Relaxed structures from a DFT study of these cases:
- the reaction In(HCOO)2* + F* + HCOOH(g) → In(HCOO)3* + HF(g) at a top In atom (originally bonded to 3 O and 3 F) on fluorinated bixbyite In2O3(111), with 3.4 F per nm²
- the reaction In(HCOO)3* → In vacancy + In(HCOO)3(g) at a top In atom (originally bonded to 3 O and 3 F) on fluorinated bixbyite In2O3(111), with 3.4 F per nm²
- the reaction In* + 3 F* → In vacancy + InF3(g) at a top In atom (originally bonded to 3 O and 3 F) on fluorinated bixbyite In2O3(111), with 3.4 F per nm²
- the reaction In* + 3 F* + 3 HCOOH(g) → In vacancy + In(HCOO)3(g) + 3 HF(g) at a top In atom (originally bonded to 3 O and 3 F) on fluorinated bixbyite In2O3(111), with 3.4 F per nm²
- a top In atom (originally bonded to 3 O and 3 F) carrying 2 HCOO (the surface has 2 F fewer) on fluorinated bixbyite In2O3(111), with 3.4 F per nm²
- a top In atom (originally bonded to 3 O and 3 F) carrying 3 HCOO (the surface has 3 F fewer) on fluorinated bixbyite In2O3(111), with 3.4 F per nm²

They can include metastable forms and reference structures, such as a clean host or a free molecule. Learned potentials proposed many of the starting structures, and made any amorphous part.

A slab (C3F9H3In48O72), relaxed in r2SCAN+rVV10 with the first 43 atoms held:
135
Lattice="14.3236 0 0 -7.1618 12.4046 0 0 0 27.5" pbc="T T F"
F 4.151 0.143 6.001
F 12.12 3.526 6
F 5.206 8.733 6
F -0.077 6.39 6.285
F 1.662 9.144 6.285
F -1.592 9.274 6.285
O 3.451 6.006 6.653
O -3.689 6.41 6.653
O 0.23 12.391 6.653
O 8.844 3.03 6.839
O 5.36 3.228 6.839
O 7.274 6.145 6.839
O 10.521 0.148 6.889
O 2.026 3.216 6.889
O 8.93 9.039 6.889
In -1.907 5.341 7.19
In 3.485 8.084 7.189
In -1.586 11.382 7.19
In 3.672 1.929 7.34
In 7.034 1.99 7.258
In 10.812 2.217 7.339
In 9.079 5.097 7.258
In 5.366 5.315 7.258
In 6.993 8.256 7.339
In -0.003 8.269 7.433
In 1.715 5.209 7.535
In -3.512 8.311 7.535
In 1.789 11.287 7.535
In 0.351 2.24 7.654
In -5.401 10.977 7.653
In 5.042 11.591 7.654
O 1.878 0.639 7.798
O 12.827 1.309 7.797
O 6.772 10.455 7.797
O -0.246 4.362 8.107
O 3.502 10.012 8.106
O -3.265 10.432 8.107
O 5.278 0.785 8.201
O 11.001 4.179 8.202
O 5.2 7.438 8.201
O -1.668 7.31 8.318
O 1.661 7.307 8.317
O -0.001 10.191 8.318
O 7.311 2.24 9.321
O 5.443 4.95 9.321
O 8.724 5.212 9.321
O 10.551 1.841 9.535
O 3.477 2.343 9.535
O 7.449 8.218 9.535
O 1.937 4.873 9.712
O -3.913 8.287 9.712
O 1.969 11.647 9.712
O 0.281 2.013 9.836
O -5.562 11.151 9.836
O 5.274 11.643 9.836
In 2.054 0.885 10.162
In 5.41 1.291 10.203
In 12.525 1.338 10.162
In 10.495 4.041 10.203
In 5.572 7.07 10.202
In 6.898 10.179 10.161
In 0.016 4.119 10.33
In 7.159 4.134 10.338
In -3.605 10.328 10.33
In 3.582 10.36 10.33
In 8.75 1.202 10.462
In 3.825 4.223 10.462
In 1.785 6.931 10.474
In 8.903 6.978 10.462
In -2.055 7.39 10.475
In 0.263 10.486 10.475
O -0.293 6.216 10.785
O 1.92 9.044 10.785
O -1.636 9.547 10.785
O -1.92 3.379 10.936
O 5.192 9.053 10.935
O -3.279 12.375 10.936
O 6.852 0.046 11.116
O 10.854 5.912 11.117
O 3.772 6.445 11.116
O 5.599 3.055 11.357
O 8.874 3.323 11.358
O 7.004 6.025 11.357
O 12.596 0.903 12.315
O 1.642 1.042 12.315
O 7.24 10.458 12.315
O 9.08 0.833 12.461
O 3.34 4.121 12.461
O 9.058 7.448 12.462
O 0.255 3.872 12.586
O -3.939 10.244 12.585
O 3.677 10.691 12.585
O 1.486 7.002 12.777
O -1.844 7.613 12.778
O 0.35 10.192 12.778
In -0.325 6.021 12.972
In 2.106 9.115 12.972
In -1.789 9.672 12.972
In 14.321 -0.001 13.073
In -1.763 3.058 13.086
In 5.391 9.35 13.086
In -3.636 12.399 13.086
In 7.272 0.012 13.312
In 3.533 6.098 13.312
In 10.673 6.293 13.313
In 8.91 2.967 13.438
In 5.274 3.201 13.438
In 7.295 6.234 13.438
In 10.733 0.218 13.525
In 1.98 2.998 13.525
In 8.764 9.188 13.525
O -1.988 5.05 13.769
O 3.778 8.159 13.769
O -1.797 11.598 13.769
O 7.037 2.12 13.873
O 8.964 5.035 13.873
O 5.477 5.247 13.873
O 3.759 1.87 13.965
O 10.82 2.322 13.965
O 6.898 8.211 13.965
O -0.556 1.657 14.603
F 2.267 4.969 14.633
F -3.995 7.954 14.633
O 6.001 11.096 14.602
F 1.721 11.884 14.633
O -5.451 12.055 14.603
C 0.1 2.082 15.617
O 1.212 2.618 15.561
O -5.503 10.044 15.56
C -5.41 11.274 15.617
C 5.305 11.452 15.617
O 4.285 12.146 15.561
H -0.374 1.963 16.603
H 5.646 11.101 16.602
H -5.273 11.744 16.603

A slab (C3F9H3In48O72), relaxed in r2SCAN+rVV10 with the first 43 atoms held:
135
Lattice="14.3236 0 0 -7.1618 12.4046 0 0 0 27.5" pbc="T T F"
F 4.151 0.143 6.001
F 12.12 3.526 6
F 5.206 8.733 6
F -0.077 6.39 6.285
F 1.662 9.144 6.285
F -1.592 9.274 6.285
O 3.451 6.006 6.653
O -3.689 6.41 6.653
O 0.23 12.391 6.653
O 8.844 3.03 6.839
O 5.36 3.228 6.839
O 7.274 6.145 6.839
O 10.521 0.148 6.889
O 2.026 3.216 6.889
O 8.93 9.039 6.889
In -1.907 5.341 7.19
In 3.485 8.084 7.189
In -1.586 11.382 7.19
In 3.672 1.929 7.34
In 7.034 1.99 7.258
In 10.812 2.217 7.339
In 9.079 5.097 7.258
In 5.366 5.315 7.258
In 6.993 8.256 7.339
In -0.003 8.269 7.433
In 1.715 5.209 7.535
In -3.512 8.311 7.535
In 1.789 11.287 7.535
In 0.351 2.24 7.654
In -5.401 10.977 7.653
In 5.042 11.591 7.654
O 1.878 0.639 7.798
O 12.827 1.309 7.797
O 6.772 10.455 7.797
O -0.246 4.362 8.107
O 3.502 10.012 8.106
O -3.265 10.432 8.107
O 5.278 0.785 8.201
O 11.001 4.179 8.202
O 5.2 7.438 8.201
O -1.668 7.31 8.318
O 1.661 7.307 8.317
O -0.001 10.191 8.318
O 7.312 2.237 9.325
O 5.447 4.95 9.321
O 8.719 5.209 9.324
O 10.557 1.831 9.541
O 3.478 2.34 9.532
O 7.445 8.218 9.542
O 1.94 4.877 9.7
O -3.916 8.283 9.71
O 1.972 11.641 9.718
O 0.281 2.017 9.831
O -5.559 11.141 9.83
O 5.277 11.649 9.85
In 2.056 0.872 10.14
In 5.415 1.286 10.204
In 12.538 1.336 10.183
In 10.488 4.036 10.202
In 5.57 7.073 10.206
In 6.903 10.183 10.183
In 0 4.138 10.3
In 7.155 4.128 10.347
In -3.602 10.323 10.33
In 3.585 10.357 10.336
In 3.825 4.223 10.45
In 8.755 1.199 10.469
In 1.792 6.93 10.467
In 8.9 6.974 10.465
In -2.06 7.395 10.472
In 0.266 10.482 10.477
O -0.285 6.247 10.77
O 1.923 9.037 10.797
O -1.63 9.547 10.782
O -1.933 3.374 10.927
O 5.193 9.056 10.946
O -3.268 12.368 10.93
O 6.865 0.045 11.121
O 10.856 5.908 11.117
O 3.77 6.442 11.12
O 5.586 3.048 11.365
O 8.871 3.319 11.362
O 6.994 6.017 11.364
O 1.651 1.002 12.269
O 7.247 10.466 12.334
O 12.652 0.932 12.389
O 3.318 4.115 12.444
O 9.094 0.843 12.475
O 0.244 3.922 12.485
O 9.05 7.438 12.464
O -3.929 10.225 12.573
O 3.676 10.691 12.594
O 1.496 6.978 12.814
O -1.849 7.614 12.773
O 0.352 10.185 12.785
In -0.335 6.033 12.955
In 2.11 9.108 12.983
In -1.789 9.673 12.97
In -1.738 3.076 13.077
In 5.39 9.353 13.103
In -3.637 12.387 13.081
In -7.126 12.401 13.167
In 7.277 0.012 13.315
In 3.496 6.067 13.316
In 10.665 6.287 13.313
In 1.907 2.944 13.4
In 8.914 2.96 13.445
In 5.235 3.185 13.446
In 7.271 6.219 13.445
In 10.744 0.219 13.543
In 8.76 9.18 13.524
O -1.984 5.055 13.77
O 3.775 8.136 13.77
O -1.796 11.606 13.763
O 7.021 2.122 13.864
O 8.95 5.028 13.875
O 5.438 5.233 13.884
O 3.682 1.878 13.981
O 10.847 2.332 13.968
O 6.89 8.196 13.962
O 0.099 1.944 14.48
F 2.143 4.749 14.638
F -3.99 7.947 14.629
O 5.994 11.098 14.604
F 1.717 11.888 14.638
O -5.365 11.99 14.585
O -5.533 10.003 15.569
C -5.375 11.226 15.621
C 5.302 11.454 15.63
O 4.288 12.157 15.562
C 0.098 1.907 15.814
H 0.371 2.872 16.275
O -0.165 0.926 16.462
H 5.622 11.078 16.607
H -5.233 11.706 16.597

A slab (C3F9H3In48O72), relaxed in r2SCAN+rVV10 with the first 43 atoms held:
135
Lattice="14.3236 0 0 -7.1618 12.4046 0 0 0 27.5" pbc="T T F"
F 4.151 0.143 6.001
F 12.12 3.526 6
F 5.206 8.733 6
F -0.077 6.39 6.285
F 1.662 9.144 6.285
F -1.592 9.274 6.285
O 3.451 6.006 6.653
O -3.689 6.41 6.653
O 0.23 12.391 6.653
O 8.844 3.03 6.839
O 5.36 3.228 6.839
O 7.274 6.145 6.839
O 10.521 0.148 6.889
O 2.026 3.216 6.889
O 8.93 9.039 6.889
In -1.907 5.341 7.19
In 3.485 8.084 7.189
In -1.586 11.382 7.19
In 3.672 1.929 7.34
In 7.034 1.99 7.258
In 10.812 2.217 7.339
In 9.079 5.097 7.258
In 5.366 5.315 7.258
In 6.993 8.256 7.339
In -0.003 8.269 7.433
In 1.715 5.209 7.535
In -3.512 8.311 7.535
In 1.789 11.287 7.535
In 0.351 2.24 7.654
In -5.401 10.977 7.653
In 5.042 11.591 7.654
O 1.878 0.639 7.798
O 12.827 1.309 7.797
O 6.772 10.455 7.797
O -0.246 4.362 8.107
O 3.502 10.012 8.106
O -3.265 10.432 8.107
O 5.278 0.785 8.201
O 11.001 4.179 8.202
O 5.2 7.438 8.201
O -1.668 7.31 8.318
O 1.661 7.307 8.317
O -0.001 10.191 8.318
O 7.312 2.237 9.325
O 5.447 4.949 9.321
O 8.719 5.209 9.324
O 10.557 1.831 9.541
O 3.478 2.34 9.532
O 7.445 8.219 9.542
O 1.94 4.877 9.7
O -3.916 8.283 9.71
O 1.972 11.641 9.717
O 0.281 2.017 9.831
O -5.558 11.141 9.83
O 5.277 11.649 9.85
In 2.056 0.872 10.14
In 5.415 1.286 10.204
In 12.538 1.336 10.183
In 10.488 4.036 10.201
In 5.57 7.073 10.206
In 6.903 10.183 10.183
In 0 4.138 10.3
In 7.154 4.128 10.347
In -3.602 10.323 10.33
In 3.585 10.357 10.336
In 3.825 4.223 10.45
In 8.754 1.199 10.469
In 1.792 6.93 10.467
In 8.899 6.974 10.465
In -2.06 7.395 10.472
In 0.267 10.482 10.477
O -0.285 6.246 10.77
O 1.923 9.037 10.797
O -1.629 9.547 10.781
O -1.933 3.374 10.927
O 5.193 9.056 10.946
O -3.268 12.368 10.929
O 6.865 0.045 11.121
O 10.856 5.908 11.117
O 3.77 6.442 11.12
O 5.586 3.048 11.365
O 8.871 3.319 11.363
O 6.993 6.017 11.364
O 1.652 1.001 12.269
O 7.247 10.466 12.334
O 12.653 0.933 12.389
O 3.318 4.115 12.444
O 9.094 0.843 12.475
O 0.243 3.922 12.486
O 9.05 7.438 12.464
O -3.929 10.225 12.573
O 3.676 10.691 12.594
O 1.496 6.978 12.814
O -1.849 7.614 12.773
O 0.352 10.185 12.785
In -0.335 6.033 12.955
In 2.11 9.108 12.983
In -1.789 9.673 12.97
In -1.739 3.077 13.077
In 5.39 9.353 13.103
In -3.636 12.387 13.081
In -7.125 12.401 13.167
In 7.277 0.012 13.315
In 3.496 6.066 13.316
In 10.664 6.287 13.313
In 1.907 2.944 13.4
In 8.914 2.961 13.445
In 5.235 3.185 13.446
In 7.271 6.22 13.445
In 10.744 0.219 13.543
In 8.76 9.181 13.523
O -1.984 5.055 13.77
O 3.775 8.136 13.77
O -1.796 11.605 13.763
O 7.021 2.122 13.865
O 8.95 5.028 13.875
O 5.437 5.233 13.884
O 3.682 1.878 13.981
O 10.847 2.333 13.968
O 6.89 8.196 13.962
O 0.105 1.943 14.482
F 2.144 4.749 14.639
F -3.99 7.947 14.629
O 5.994 11.098 14.604
F 1.717 11.888 14.638
O -5.364 11.988 14.585
O -5.533 10.002 15.569
C -5.374 11.225 15.621
C 5.303 11.454 15.63
O 4.288 12.157 15.562
C 0.107 1.904 15.815
H 0.392 2.865 16.277
O -0.164 0.925 16.462
H 5.623 11.078 16.607
H -5.231 11.704 16.596

A slab (C3F9H3In48O72), relaxed in r2SCAN+rVV10 with the first 43 atoms held:
135
Lattice="14.3236 0 0 -7.1618 12.4046 0 0 0 27.5" pbc="T T F"
F 4.151 0.143 6.001
F 12.12 3.526 6
F 5.206 8.733 6
F -0.077 6.39 6.285
F 1.662 9.144 6.285
F -1.592 9.274 6.285
O 3.451 6.006 6.653
O -3.689 6.41 6.653
O 0.23 12.391 6.653
O 8.844 3.03 6.839
O 5.36 3.228 6.839
O 7.274 6.145 6.839
O 10.521 0.148 6.889
O 2.026 3.216 6.889
O 8.93 9.039 6.889
In -1.907 5.341 7.19
In 3.485 8.084 7.189
In -1.586 11.382 7.19
In 3.672 1.929 7.34
In 7.034 1.99 7.258
In 10.812 2.217 7.339
In 9.079 5.097 7.258
In 5.366 5.315 7.258
In 6.993 8.256 7.339
In -0.003 8.269 7.433
In 1.715 5.209 7.535
In -3.512 8.311 7.535
In 1.789 11.287 7.535
In 0.351 2.24 7.654
In -5.401 10.977 7.653
In 5.042 11.591 7.654
O 1.878 0.639 7.798
O 12.827 1.309 7.797
O 6.772 10.455 7.797
O -0.246 4.362 8.107
O 3.502 10.012 8.106
O -3.265 10.432 8.107
O 5.278 0.785 8.201
O 11.001 4.179 8.202
O 5.2 7.438 8.201
O -1.668 7.31 8.318
O 1.661 7.307 8.317
O -0.001 10.191 8.318
O 7.31 2.246 9.324
O 5.44 4.951 9.325
O 8.722 5.209 9.321
O 10.553 1.844 9.542
O 3.466 2.343 9.541
O 7.446 8.219 9.532
O 1.93 4.873 9.717
O -3.911 8.283 9.7
O 1.966 11.651 9.71
O -5.559 11.148 9.831
O 5.263 11.644 9.83
O 0.285 2.007 9.851
In 6.886 10.185 10.14
In 2.047 0.875 10.183
In 5.41 1.301 10.201
In 12.526 1.331 10.183
In 10.499 4.041 10.207
In 5.566 7.069 10.203
In 0.012 4.118 10.337
In 7.156 4.141 10.347
In -3.582 10.332 10.3
In 3.576 10.359 10.33
In 8.749 1.207 10.465
In 3.819 4.221 10.468
In 1.779 6.93 10.476
In 8.903 6.977 10.45
In -2.059 7.385 10.468
In 0.268 10.488 10.471
O -0.3 6.217 10.797
O 1.917 9.039 10.781
O -1.613 9.525 10.77
O -1.919 3.375 10.946
O 5.18 9.047 10.929
O -3.277 12.388 10.926
O 6.847 0.046 11.117
O 10.853 5.915 11.12
O 3.766 6.434 11.121
O 5.597 3.059 11.363
O 8.873 3.336 11.364
O 7.005 6.039 11.365
O 12.599 0.892 12.334
O 7.2 10.47 12.269
O 1.64 0.977 12.39
O 9.063 7.471 12.444
O 9.075 0.844 12.464
O 3.341 4.105 12.475
O -3.89 10.23 12.487
O 0.256 3.872 12.594
O 3.654 10.691 12.573
O 1.479 7.004 12.785
O -1.87 7.617 12.814
O 0.353 10.195 12.773
In -0.332 6.02 12.983
In 2.106 9.114 12.97
In -1.772 9.675 12.955
In -1.76 3.057 13.104
In 5.381 9.357 13.081
In -3.63 12.369 13.076
In 7.137 12.371 13.168
In 7.272 0.022 13.313
In 3.531 6.093 13.315
In -3.659 6.34 13.317
In 8.909 2.995 13.445
In 5.265 3.201 13.445
In 7.299 6.275 13.446
In 8.754 9.278 13.401
In 10.729 0.224 13.523
In 1.976 2.986 13.543
O -2.006 5.064 13.77
O 3.784 8.154 13.763
O -1.795 11.593 13.77
O 7.038 2.136 13.875
O 8.971 5.076 13.883
O 5.486 5.26 13.864
O 3.755 1.841 13.968
O 10.811 2.336 13.962
O 6.944 8.273 13.981
O -5.536 11.337 14.483
O -0.552 1.661 14.604
F 2.273 4.97 14.639
F -4.124 8.169 14.639
O 5.899 11.051 14.587
F 1.712 11.883 14.629
C 0.103 2.082 15.631
O 1.218 2.61 15.561
C 5.242 11.443 15.622
O 4.263 12.192 15.568
C -5.571 11.355 15.816
H -4.884 10.626 16.278
O -6.281 12.082 16.463
H -0.382 1.992 16.608
H 5.585 11.081 16.598
